Relaxed structures: GaAs0.5625P0.1875Sb0.25/Ge on Ge(110)

Each layer is strained to the substrate's lattice, and an alloy is one quasirandom cell.

Bulk GaAs0.5625P0.1875Sb0.25, strained in its (110) plane (9 As, 16 Ga, 3 P and 4 Sb atoms), relaxed in r2SCAN+rVV10:
32
Lattice="7.9903 0 0 0 11.3 0 0 0 8.1622" pbc="T T T"
Ga 3.974 0.036 1.052
As 2.004 4.204 1.065
As 5.989 4.216 1.07
Ga 3.971 5.591 1.124
As 2.004 9.886 1.065
As 5.981 9.897 1.112
Ga 0.012 11.269 1.13
Ga 0.031 5.613 1.153
Ga 6.033 8.324 3.004
As 0.03 1.435 3.06
As 3.964 1.431 3.063
Ga 5.988 2.783 3.069
Ga 2.002 2.851 3.09
P 0.038 7.021 3.059
As 3.97 7.027 3.057
Ga 1.976 8.454 3.094
P 2.003 4.222 5.042
As 5.985 4.218 5.046
Ga 0.045 5.589 4.966
Ga 3.949 5.569 4.991
P 2.014 9.899 5.035
Ga 0.137 11.291 4.988
Ga 3.871 0.061 5.075
Sb 5.987 9.885 5.063
Sb 0.018 1.414 7.139
As 3.954 1.435 7.14
Ga 5.908 2.904 7.129
Ga 2.059 2.97 7.097
Sb 0.034 7.029 7.141
Sb 3.962 7.032 7.14
Ga 1.995 8.682 7.081
Ga 5.996 8.563 7.259

A superlattice of the two layers (18 As, 32 Ga, 64 Ge, 6 P and 8 Sb atoms), relaxed in r2SCAN:
128
Lattice="7.9903 0 0 0 11.3 0 0 0 32.3051" pbc="T T T"
As 1.991 4.208 1.048
Ga 3.99 5.607 0.971
Ga 0.015 5.661 1.045
Ga 3.993 11.241 1.043
Ga 0.004 11.258 0.994
As 6.007 4.201 1.089
As 1.989 9.818 1.091
As 6.005 9.802 1.066
As 0.038 1.357 2.996
As 3.959 1.354 3.047
P 0.046 6.937 3.046
As 3.964 6.94 3.002
Ga 6.041 8.226 2.963
Ga 5.991 2.704 3.053
Ga 2.002 2.796 3.055
Ga 1.969 8.376 3.102
Ga 0.048 5.505 4.941
Ga 3.951 5.496 4.949
Ga 0.139 11.226 4.939
P 2.008 4.146 5.016
As 5.986 4.143 5.021
P 2.017 9.836 5.018
Sb 5.985 9.821 5.002
Ga 3.87 0.003 5.064
Ga 1.995 8.611 7.049
Sb 0.02 1.341 7.101
As 3.959 1.366 7.124
Ga 5.911 2.831 7.099
Ga 2.062 2.895 7.066
Sb 0.035 6.959 7.105
Sb 3.965 6.963 7.099
Ga 5.998 8.497 7.203
As 2.005 4.136 9.186
As 5.991 4.146 9.191
As 2.007 9.816 9.185
As 5.984 9.823 9.224
Ga 3.977 11.262 9.182
Ga 0.03 5.542 9.277
Ga 3.974 5.522 9.25
Ga 0.013 11.196 9.257
Ga 6.037 8.255 11.119
As 0.03 1.357 11.195
As 3.968 1.356 11.19
Ga 5.989 2.709 11.181
Ga 2.003 2.774 11.201
P 0.038 6.95 11.179
As 3.972 6.959 11.189
Ga 1.974 8.38 11.199
P 2.003 4.147 13.142
As 5.99 4.145 13.148
Ga 0.049 5.51 13.08
Ga 3.95 5.486 13.118
P 2.011 9.814 13.13
Ga 0.139 11.209 13.13
Sb 5.991 9.795 13.193
Ga 3.871 11.265 13.189
As 3.948 1.406 15.214
Ga 2.074 2.979 15.238
Sb 0.04 6.997 15.235
Ga 1.996 8.678 15.213
Sb 0.025 1.406 15.254
Ga 5.895 2.885 15.258
Sb 3.955 6.995 15.26
Ga 5.994 8.523 15.428
Ge 3.981 0.096 17.334
Ge 2.021 4.237 17.333
Ge 5.966 4.241 17.302
Ge 2.009 9.955 17.286
Ge 0.01 5.601 17.436
Ge 5.971 9.962 17.355
Ge 0.004 0.014 17.462
Ge 3.982 5.646 17.489
Ge 3.996 1.497 19.345
Ge 5.989 2.903 19.348
Ge 7.982 7.148 19.337
Ge 2.002 8.556 19.31
Ge 7.982 1.494 19.391
Ge 1.994 2.882 19.359
Ge 3.996 7.155 19.391
Ge 5.981 8.571 19.363
Ge 3.993 0.058 21.333
Ge 1.991 4.317 21.345
Ge 5.992 4.319 21.347
Ge 7.988 5.739 21.346
Ge 1.99 9.951 21.333
Ge 7.986 0.067 21.37
Ge 3.991 5.725 21.369
Ge 5.993 9.954 21.373
Ge 3.99 1.486 23.331
Ge 1.993 2.903 23.349
Ge 5.991 2.901 23.348
Ge 1.995 8.55 23.348
Ge 7.989 1.488 23.356
Ge 3.991 7.135 23.361
Ge 7.989 7.137 23.354
Ge 5.989 8.545 23.367
Ge 3.993 0.077 25.339
Ge 7.988 0.074 25.348
Ge 1.996 4.309 25.355
Ge 5.99 4.309 25.355
Ge -0.001 5.722 25.35
Ge 3.992 5.721 25.35
Ge 1.996 9.962 25.353
Ge 5.99 9.961 25.359
Ge 0.001 1.486 27.339
Ge 3.993 1.485 27.342
Ge 3.993 7.13 27.342
Ge 1.997 2.898 27.358
Ge 5.993 2.896 27.359
Ge 0.001 7.13 27.352
Ge 1.998 8.548 27.361
Ge 5.991 8.543 27.354
Ge 0 0.081 29.332
Ge 3.997 0.087 29.35
Ge 3.994 5.727 29.338
Ge 5.992 9.973 29.34
Ge 2 4.307 29.365
Ge 5.992 4.313 29.363
Ge 0.002 5.724 29.356
Ge 2 9.97 29.365
Ge 1.995 2.824 31.328
Ge 5.999 2.849 31.338
Ge 2 8.488 31.327
Ge 5.995 8.505 31.295
Ge 4.005 1.422 31.401
Ge 7.984 1.422 31.364
Ge 4.005 7.088 31.356
Ge 7.985 7.09 31.38
